Relaxed structures from a DFT study of Mg on Ga's site at the As core of the perfect 60° dislocation in GaAs (F-43m)

They can include metastable forms and reference structures, such as a clean host or a free molecule. Learned potentials proposed many of the starting structures, and made any amorphous part.

The defect in the dipole's cell (As288Ga287Mg, charge -1), relaxed in r2SCAN:
576
Lattice="18.9511 -19.7375 -0.8986 22.6495 19.7375 0.508 0 0 16.0337" pbc="T T T"
As 24.825 -0.431 -0.226
As 23.019 -3.709 0.014
Ga 18.338 -2.879 -0.001
Ga 25.323 -2.868 0.016
Ga 23.186 -6.174 0.142
As 16.105 -3.757 0.089
As 20.629 -16.862 0.209
Ga 23.009 -16.029 0.205
As 23.191 -13.562 0.235
As 25.612 -10.279 0.231
Ga 20.934 -9.455 0.222
As 20.879 -6.994 0.163
As 27.958 -6.914 0.207
Ga 16.273 -6.193 0.223
As 30.337 -3.431 0.19
Ga 16.119 -16.035 0.268
As 16.277 -13.581 0.327
Ga 25.563 -12.776 0.25
Ga 18.583 -12.743 0.265
As 18.628 -10.287 0.267
Ga 27.957 -9.436 0.271
Ga 30.3 -5.989 0.273
Ga 14.073 -9.477 0.386
As 14.016 -7.057 0.39
Ga 11.646 -3 0.417
As 11.143 -0.625 0.373
As 11.788 -10.285 0.512
Ga 32.873 -2.736 0.495
Ga 9.478 -6.362 0.622
As 7.164 -7.046 0.726
As 9.475 -3.982 0.746
As 40.418 -0.437 0.664
As 33.498 -0.314 0.739
Ga 35.909 0.447 0.695
As 36.457 2.87 0.839
Ga 5.155 -2.868 0.876
Ga 1.189 0.441 1.047
Ga 32.138 3.975 1.01
Ga 34.446 7.048 0.961
As 5.66 -0.458 1.069
Ga 8.053 0.319 1.058
As 8.673 2.691 1.123
As 29.903 3.116 1.146
As 32.133 6.363 1.061
As 11.314 6.044 1.25
Ga 27.562 7.08 1.242
Ga 29.815 10.286 1.165
Mg 11.271 3.368 1.309
Ga 13.621 6.937 1.325
As 13.666 9.46 1.275
As 27.523 9.499 1.258
Ga 16.002 10.28 1.349
Ga 25.326 13.586 1.341
Ga 25.446 3.746 1.414
As 18.404 6.149 1.408
As 25.315 6.191 1.354
Ga 20.706 6.98 1.404
As 20.667 9.443 1.377
Ga 22.97 10.28 1.352
As 23.023 12.736 1.381
As 16.066 12.768 1.355
Ga 18.423 13.561 1.397
As 25.49 16.035 1.42
As 14.436 -0.542 1.549
As 16.255 2.834 1.465
As 23.214 2.862 1.506
Ga 18.549 3.68 1.493
As 18.618 16.024 1.459
Ga 20.992 16.865 1.466
Ga 16.664 0.387 1.667
Ga 23.62 0.422 1.734
As 21.367 -0.441 1.752
As 28.275 -0.354 1.773
As 19.523 -3.718 2.026
Ga 21.797 -2.882 1.988
As 26.605 -3.653 2.065
Ga 14.933 -2.915 2.071
Ga 28.949 -2.768 2.123
Ga 30.268 0.908 2.065
Ga 19.529 -16.024 2.223
Ga 22.044 -12.738 2.24
As 22.098 -10.271 2.229
Ga 24.43 -9.457 2.224
As 17.425 -7.015 2.227
As 24.393 -6.979 2.162
Ga 19.703 -6.171 2.159
Ga 26.718 -6.134 2.188
As 17.192 -16.883 2.26
As 19.711 -13.566 2.263
Ga 15.184 -12.727 2.346
As 29.113 -10.297 2.305
Ga 17.489 -9.46 2.275
As 31.476 -6.881 2.309
As 15.203 -10.293 2.375
Ga 12.873 -6.257 2.411
As 12.752 -3.847 2.397
Ga 10.642 -9.516 2.539
Ga 33.853 -6.119 2.454
As 34.012 -3.633 2.507
As 10.617 -7.119 2.598
Ga 36.447 -2.86 2.57
As 36.964 -0.43 2.688
Ga 39.346 0.421 2.678
Ga 6.076 -6.203 2.754
Ga 8.465 -3.084 2.793
Ga 32.568 0.735 2.787
As 6.161 -3.774 2.853
Ga 35.461 3.793 2.863
As 35.541 6.214 2.944
As 2.255 -0.417 3.049
As 33.17 3.09 2.982
As 9.054 -0.72 3.073
Ga 4.632 0.434 3.082
As 5.158 2.862 3.121
Ga 7.6 3.598 3.124
Ga 30.997 7.121 3.089
As 30.966 9.521 3.147
Ga 28.761 3.909 3.167
As 7.767 6.102 3.158
As 28.719 6.316 3.228
Ga 10.154 6.914 3.209
As 14.877 6.115 3.347
As 24.113 9.458 3.348
Ga 12.487 10.322 3.257
Ga 26.393 10.309 3.279
As 26.426 12.744 3.328
As 12.759 2.665 3.367
As 26.599 2.917 3.423
As 21.883 6.161 3.413
Ga 17.196 6.962 3.397
Ga 24.16 7.009 3.362
As 17.179 9.444 3.361
Ga 19.505 10.263 3.381
As 19.569 12.73 3.399
Ga 21.897 13.564 3.396
Ga 24.426 16.888 3.442
Ga 13.196 0.245 3.481
As 19.771 2.857 3.523
Ga 15.012 3.619 3.457
Ga 22.04 3.704 3.494
As 22.091 16.022 3.461
As 17.902 -0.448 3.719
Ga 20.159 0.411 3.715
Ga 27.043 0.501 3.725
As 24.825 -0.431 3.781
As 23.019 -3.71 4.022
Ga 18.337 -2.879 4.008
Ga 25.322 -2.868 4.025
As 16.102 -3.754 4.093
As 20.625 -16.862 4.225
Ga 23.001 -16.027 4.225
As 23.191 -13.561 4.245
As 25.611 -10.279 4.24
Ga 20.933 -9.455 4.23
As 20.879 -6.994 4.171
As 27.957 -6.911 4.22
Ga 16.271 -6.192 4.23
Ga 23.185 -6.174 4.15
As 30.337 -3.431 4.199
Ga 16.119 -16.034 4.278
As 16.277 -13.58 4.336
Ga 25.564 -12.775 4.251
Ga 18.583 -12.742 4.274
As 18.628 -10.286 4.275
Ga 27.954 -9.43 4.285
Ga 30.301 -5.989 4.282
Ga 14.072 -9.475 4.394
As 14.014 -7.055 4.397
Ga 11.645 -3.012 4.423
As 11.146 -0.641 4.382
As 11.788 -10.285 4.52
Ga 32.873 -2.736 4.504
Ga 9.476 -6.365 4.63
As 7.163 -7.047 4.734
As 40.416 -0.437 4.675
As 33.497 -0.314 4.748
Ga 35.908 0.448 4.704
As 9.472 -3.986 4.753
As 36.456 2.87 4.848
Ga 5.172 -2.853 4.882
Ga 32.138 3.976 5.017
Ga 34.446 7.048 4.97
As 5.716 -0.441 5.076
Ga 8.153 0.338 5.061
Ga 1.188 0.44 5.06
As 8.834 2.747 5.126
As 32.132 6.364 5.07
As 29.903 3.116 5.153
As 11.32 5.996 5.247
Ga 27.562 7.08 5.25
Ga 29.815 10.285 5.173
Ga 11.423 3.43 5.275
Ga 13.653 6.913 5.327
As 13.658 9.442 5.282
As 27.523 9.499 5.267
Ga 25.332 13.591 5.349
Ga 25.447 3.746 5.422
As 18.408 6.152 5.415
As 25.315 6.191 5.362
Ga 20.71 6.983 5.412
As 20.67 9.446 5.385
Ga 15.999 10.269 5.356
Ga 22.972 10.283 5.36
As 23.027 12.739 5.389
As 16.062 12.76 5.363
Ga 18.421 13.556 5.406
As 25.504 16.041 5.428
As 16.289 2.833 5.491
As 23.215 2.862 5.514
Ga 18.575 3.686 5.513
As 18.616 16.021 5.468
Ga 20.991 16.863 5.476
As 14.47 -0.559 5.582
Ga 16.692 0.385 5.685
Ga 23.621 0.423 5.742
As 21.368 -0.442 5.76
As 28.274 -0.355 5.781
As 19.524 -3.719 6.033
Ga 21.798 -2.882 5.996
As 26.605 -3.653 6.074
Ga 14.943 -2.937 6.089
Ga 28.949 -2.768 6.131
Ga 30.268 0.908 6.07
Ga 19.526 -16.023 6.235
Ga 22.045 -12.736 6.249
As 22.096 -10.27 6.237
Ga 24.429 -9.458 6.233
As 17.425 -7.014 6.234
As 24.393 -6.98 6.17
Ga 19.703 -6.172 6.167
Ga 26.717 -6.133 6.199
As 17.19 -16.883 6.271
As 19.711 -13.565 6.271
As 29.12 -10.323 6.302
Ga 17.488 -9.459 6.283
As 31.475 -6.888 6.317
Ga 15.183 -12.726 6.354
As 15.202 -10.293 6.383
Ga 12.873 -6.26 6.42
As 12.753 -3.85 6.407
Ga 10.642 -9.516 6.548
Ga 33.851 -6.123 6.463
As 34.011 -3.636 6.515
As 10.616 -7.12 6.607
Ga 36.446 -2.862 6.579
As 36.962 -0.431 6.697
Ga 39.345 0.421 6.688
Ga 6.076 -6.202 6.763
Ga 8.467 -3.089 6.798
Ga 32.567 0.735 6.796
As 6.162 -3.772 6.862
Ga 35.459 3.793 6.871
As 33.169 3.09 6.99
As 35.54 6.215 6.952
As 9.06 -0.723 7.095
As 2.271 -0.416 7.053
Ga 4.655 0.435 7.079
As 5.206 2.862 7.111
Ga 7.668 3.611 7.13
Ga 30.997 7.121 7.098
Ga 28.762 3.91 7.175
As 7.766 6.106 7.166
As 28.719 6.316 7.237
Ga 10.151 6.878 7.233
As 30.966 9.522 7.155
As 12.681 2.703 7.343
Ga 12.488 10.313 7.266
Ga 26.394 10.31 7.287
As 26.427 12.745 7.337
Ga 13.155 0.235 7.448
As 26.601 2.917 7.431
Ga 15.002 3.63 7.44
As 14.882 6.118 7.363
As 21.885 6.162 7.422
Ga 17.207 6.962 7.406
Ga 24.162 7.01 7.371
As 17.179 9.442 7.37
As 24.114 9.459 7.357
Ga 19.506 10.263 7.389
As 19.57 12.73 7.407
Ga 21.899 13.565 7.403
Ga 24.432 16.89 7.448
As 19.783 2.856 7.539
Ga 22.05 3.705 7.506
As 22.095 16.023 7.469
As 17.913 -0.45 7.736
Ga 20.169 0.408 7.727
Ga 27.045 0.501 7.733
As 24.826 -0.43 7.789
As 23.021 -3.71 8.029
Ga 18.344 -2.883 8.018
Ga 25.323 -2.867 8.033
As 16.109 -3.76 8.108
As 20.642 -16.861 8.225
Ga 23.03 -16.031 8.221
As 25.611 -10.28 8.247
Ga 20.932 -9.454 8.238
As 20.879 -6.994 8.179
As 27.959 -6.923 8.224
Ga 16.274 -6.198 8.241
Ga 23.186 -6.174 8.158
As 30.336 -3.435 8.206
Ga 16.114 -16.033 8.285
As 16.275 -13.58 8.343
As 23.194 -13.562 8.251
Ga 25.564 -12.775 8.268
Ga 18.582 -12.741 8.281
As 18.627 -10.287 8.281
Ga 27.959 -9.447 8.289
Ga 30.3 -5.994 8.29
Ga 14.073 -9.477 8.403
As 14.015 -7.056 8.406
Ga 11.649 -3.017 8.434
As 11.141 -0.644 8.407
As 11.788 -10.285 8.529
Ga 32.872 -2.738 8.512
Ga 9.477 -6.364 8.639
As 7.164 -7.045 8.743
As 40.423 -0.437 8.68
Ga 35.905 0.447 8.711
As 9.472 -3.983 8.763
As 33.495 -0.315 8.756
Ga 5.173 -2.853 8.892
As 36.453 2.87 8.856
Ga 32.138 3.976 9.027
Ga 34.446 7.048 8.978
As 5.714 -0.439 9.087
Ga 8.149 0.33 9.082
Ga 1.197 0.441 9.063
As 32.132 6.364 9.078
As 8.827 2.744 9.154
As 29.902 3.116 9.163
Ga 29.816 10.286 9.182
Ga 11.369 3.446 9.294
As 11.318 5.999 9.27
Ga 13.655 6.914 9.346
Ga 27.563 7.081 9.259
As 13.657 9.44 9.293
As 27.524 9.5 9.275
Ga 25.452 3.747 9.431
As 18.408 6.151 9.426
As 25.316 6.191 9.371
Ga 20.711 6.982 9.421
As 20.669 9.444 9.394
Ga 16 10.267 9.366
Ga 22.972 10.283 9.369
As 23.027 12.739 9.398
As 16.061 12.758 9.371
Ga 18.421 13.556 9.414
Ga 25.332 13.591 9.358
As 25.504 16.042 9.437
As 16.265 2.831 9.487
As 23.222 2.861 9.523
Ga 18.563 3.684 9.512
As 18.618 16.021 9.475
Ga 20.993 16.864 9.483
As 14.455 -0.549 9.569
Ga 16.683 0.382 9.69
As 21.374 -0.444 9.77
As 28.275 -0.355 9.789
Ga 23.626 0.422 9.752
As 19.528 -3.721 10.043
Ga 21.802 -2.884 10.004
As 26.606 -3.654 10.08
Ga 14.939 -2.932 10.092
Ga 28.949 -2.768 10.138
Ga 30.268 0.908 10.08
Ga 19.526 -16.023 10.232
As 22.096 -10.27 10.244
Ga 24.429 -9.458 10.242
As 17.428 -7.02 10.242
As 24.393 -6.98 10.178
Ga 19.705 -6.174 10.176
Ga 26.718 -6.134 10.202
As 17.19 -16.883 10.272
As 19.711 -13.565 10.277
Ga 22.044 -12.736 10.255
As 29.12 -10.323 10.314
Ga 17.489 -9.464 10.292
As 31.475 -6.888 10.325
Ga 15.183 -12.727 10.362
As 15.202 -10.294 10.392
Ga 12.875 -6.262 10.43
As 12.753 -3.851 10.419
Ga 33.851 -6.123 10.471
As 34.011 -3.636 10.522
Ga 10.642 -9.516 10.556
As 10.617 -7.119 10.615
Ga 36.446 -2.862 10.586
As 36.963 -0.431 10.703
Ga 39.345 0.421 10.691
Ga 6.076 -6.203 10.772
Ga 8.464 -3.09 10.811
Ga 32.567 0.735 10.805
As 6.16 -3.773 10.872
Ga 35.46 3.793 10.88
As 33.169 3.09 10.999
As 35.54 6.215 10.961
As 9.049 -0.724 11.117
As 2.269 -0.416 11.061
Ga 4.652 0.436 11.09
As 5.203 2.862 11.123
Ga 30.997 7.121 11.106
Ga 7.664 3.611 11.165
Ga 28.762 3.91 11.185
As 7.765 6.106 11.181
As 28.719 6.316 11.245
As 30.967 9.522 11.163
As 12.675 2.701 11.32
Ga 10.15 6.878 11.264
Ga 12.488 10.313 11.278
Ga 26.394 10.31 11.296
As 26.427 12.745 11.345
Ga 13.155 0.231 11.45
As 26.602 2.917 11.442
Ga 14.996 3.628 11.447
As 14.88 6.117 11.377
As 21.885 6.161 11.431
Ga 17.205 6.961 11.418
Ga 24.161 7.01 11.379
As 17.178 9.441 11.38
As 24.113 9.459 11.365
Ga 19.505 10.262 11.398
As 19.569 12.729 11.416
Ga 21.898 13.565 11.412
As 19.782 2.855 11.537
Ga 22.049 3.705 11.509
As 22.094 16.022 11.477
Ga 24.431 16.89 11.456
As 17.91 -0.451 11.739
Ga 20.166 0.408 11.731
Ga 27.046 0.501 11.742
As 24.828 -0.432 11.799
As 23.021 -3.711 12.039
Ga 18.343 -2.884 12.024
Ga 25.324 -2.869 12.041
As 16.111 -3.766 12.108
As 20.624 -16.862 12.226
Ga 23 -16.027 12.218
Ga 20.934 -9.456 12.248
As 20.88 -6.995 12.189
As 27.958 -6.912 12.229
Ga 16.276 -6.202 12.246
Ga 23.186 -6.175 12.167
As 30.337 -3.431 12.214
Ga 16.119 -16.035 12.292
As 23.191 -13.56 12.258
Ga 25.564 -12.774 12.284
Ga 18.583 -12.743 12.29
As 18.628 -10.288 12.292
As 25.611 -10.278 12.255
Ga 27.955 -9.432 12.294
Ga 30.3 -5.989 12.297
As 16.277 -13.581 12.351
Ga 14.073 -9.477 12.412
As 14.016 -7.057 12.416
Ga 11.649 -3.016 12.446
As 11.142 -0.643 12.414
As 11.788 -10.285 12.537
Ga 32.873 -2.736 12.52
Ga 9.477 -6.365 12.647
As 40.416 -0.437 12.686
Ga 35.908 0.447 12.719
As 7.163 -7.046 12.751
As 9.473 -3.985 12.772
As 33.498 -0.314 12.764
Ga 5.17 -2.853 12.902
As 36.457 2.87 12.863
Ga 32.138 3.976 13.036
Ga 34.446 7.048 12.987
As 5.709 -0.441 13.097
Ga 8.141 0.34 13.103
Ga 1.187 0.44 13.066
As 32.132 6.364 13.087
As 8.826 2.746 13.178
As 29.903 3.116 13.172
Ga 29.815 10.285 13.19
Ga 11.417 3.428 13.317
As 11.317 5.995 13.292
Ga 27.562 7.08 13.267
As 13.657 9.442 13.303
As 27.523 9.499 13.284
Ga 25.447 3.746 13.439
As 18.407 6.15 13.436
As 25.315 6.191 13.379
Ga 13.65 6.914 13.362
Ga 20.709 6.982 13.43
As 20.669 9.445 13.402
Ga 15.998 10.268 13.376
Ga 22.972 10.282 13.377
As 23.026 12.739 13.406
As 16.061 12.759 13.38
Ga 18.42 13.556 13.423
Ga 25.331 13.591 13.366
As 25.502 16.041 13.445
As 16.281 2.832 13.484
As 23.215 2.861 13.532
Ga 18.57 3.683 13.512
As 18.616 16.021 13.483
Ga 20.99 16.863 13.49
As 14.465 -0.571 13.562
Ga 16.681 0.383 13.692
As 21.369 -0.442 13.779
As 28.275 -0.354 13.799
Ga 23.622 0.422 13.759
Ga 21.799 -2.883 14.013
As 19.525 -3.719 14.052
As 26.606 -3.654 14.09
Ga 14.944 -2.942 14.093
Ga 28.95 -2.768 14.148
Ga 30.268 0.908 14.091
Ga 19.529 -16.024 14.245
As 24.393 -6.979 14.187
Ga 19.704 -6.173 14.185
Ga 26.718 -6.134 14.212
As 17.192 -16.883 14.283
As 19.711 -13.566 14.287
Ga 22.044 -12.739 14.265
As 22.098 -10.272 14.254
As 29.114 -10.3 14.311
Ga 17.489 -9.461 14.301
Ga 24.431 -9.458 14.251
As 17.426 -7.017 14.253
As 31.476 -6.881 14.332
Ga 15.184 -12.728 14.371
As 15.203 -10.294 14.4
Ga 12.874 -6.26 14.438
As 12.755 -3.85 14.429
Ga 33.852 -6.119 14.479
As 34.012 -3.633 14.531
Ga 10.642 -9.516 14.565
As 10.617 -7.12 14.624
Ga 36.447 -2.86 14.595
As 36.964 -0.43 14.712
Ga 39.346 0.421 14.702
Ga 6.074 -6.205 14.78
Ga 8.462 -3.091 14.818
Ga 32.569 0.735 14.813
As 6.157 -3.776 14.881
Ga 35.462 3.793 14.888
As 33.171 3.09 15.008
As 35.541 6.214 14.969
As 9.036 -0.729 15.131
As 2.253 -0.418 15.066
Ga 4.628 0.435 15.089
As 5.157 2.862 15.113
Ga 30.997 7.121 15.115
Ga 7.595 3.601 15.163
Ga 28.761 3.91 15.193
As 7.767 6.103 15.188
As 30.966 9.521 15.172
As 12.718 2.684 15.319
As 28.719 6.316 15.254
Ga 10.156 6.91 15.286
Ga 12.487 10.322 15.285
Ga 26.393 10.309 15.304
Ga 13.151 0.254 15.41
As 26.6 2.917 15.45
Ga 14.986 3.617 15.426
As 14.874 6.116 15.389
As 21.883 6.161 15.439
Ga 17.195 6.96 15.426
Ga 24.16 7.009 15.387
As 17.178 9.442 15.389
As 24.112 9.458 15.374
Ga 19.504 10.262 15.406
As 19.569 12.729 15.424
As 26.425 12.743 15.353
Ga 21.897 13.564 15.42
As 19.772 2.857 15.549
Ga 22.041 3.704 15.52
As 22.09 16.022 15.484
Ga 24.425 16.888 15.463
As 17.902 -0.448 15.749
Ga 20.159 0.41 15.74
Ga 27.044 0.501 15.751
